Relaxed point defects in YTiO3 (Pnma)

Each is one defect in a periodic cell, named by the atoms that it adds and removes. Nearby atoms may have rearranged, and its site needn't be the most stable one. Unless it was free, the lattice is the bulk crystal's, which may come from another functional.

One O vacancy (O47Ti16Y16, net moment 16 μB), relaxed in r2SCAN+U:
79
Lattice="0 0 10.6635 -5.7247 7.6133 5.3318 0 -15.2266 -10.6635" pbc="T T T"
Ti -2.856 -11.421 -7.998
O -1.77 -10.975 -6.346
O -0.209 -13.281 -6.006
Y -3.284 -9.521 -5.463
O -3.934 -7.175 -4.327
O -1.086 -11.867 -3.677
O -1.066 -7.191 -3.69
O -2.598 -9.517 -3.34
Y -5.283 -5.739 -2.825
Ti -2.858 -11.421 -2.668
Ti -2.849 -7.618 -2.67
Y -0.419 -9.53 -2.573
Ti -2.907 -3.782 -2.63
O -3.106 -5.706 -2.015
O -4.64 -8.051 -1.657
O -1.775 -10.974 -1.017
O -1.774 -8.062 -1.023
O -1.79 -3.355 -0.998
O -0.248 -13.32 -0.654
O -0.26 -5.705 -0.669
Y -3.286 -9.516 -0.123
Y -3.236 -1.844 -0.085
Ti -0.001 -11.409 0.006
Ti -5.711 -7.607 -0.003
Ti -0.001 -7.613 -0.004
Ti -5.679 -3.813 -0.024
Ti 0 -3.807 -0.001
Y -2.439 -5.697 0.116
O -5.447 -1.937 0.603
O -3.939 -7.169 1.013
O -3.95 -4.277 1.047
O -3.935 0.429 1.005
O -1.088 -7.151 1.641
O -1.099 0.434 1.631
O -1.078 -11.858 1.657
O -1.081 -4.241 1.658
O -2.601 -9.518 1.996
O -2.611 -1.905 2.046
Y -5.296 1.9 2.544
Y -5.297 -5.701 2.552
Ti -2.857 -7.608 2.664
Ti -2.859 -3.818 2.68
Ti -2.857 0.01 2.678
Y -0.441 -9.519 2.794
Y -0.427 -1.909 2.791
O -3.113 1.904 3.339
O -3.118 -5.717 3.355
O -4.635 -8.067 3.673
O -4.643 -3.363 3.686
O -4.645 -0.449 3.673
O -4.639 4.248 3.679
O -1.764 -8.07 4.308
O -1.776 -3.368 4.331
O -1.763 -0.432 4.319
O -0.251 -5.712 4.662
Y -3.289 -1.897 5.202
Ti -5.714 -7.617 5.32
Y -2.426 -5.696 5.472
Y -2.414 1.923 5.462
O -5.466 -1.894 6.006
O -5.472 5.711 5.996
O -3.94 0.456 6.333
O -3.945 3.365 6.345
O -3.953 -4.246 6.362
O -1.076 -4.256 6.99
O -1.076 0.458 6.962
O -2.611 -1.902 7.324
Y -5.294 1.907 7.866
Ti -2.861 0.003 7.982
Y -0.429 -1.916 8.114
O -3.117 1.902 8.661
O -4.633 -0.454 8.997
O -4.637 4.254 9.016
O -1.754 -0.429 9.62
Ti -5.714 0 10.643
Ti -5.721 3.805 10.668
Y -2.428 1.907 10.783
O -5.464 5.711 11.328
O -3.944 3.355 11.683
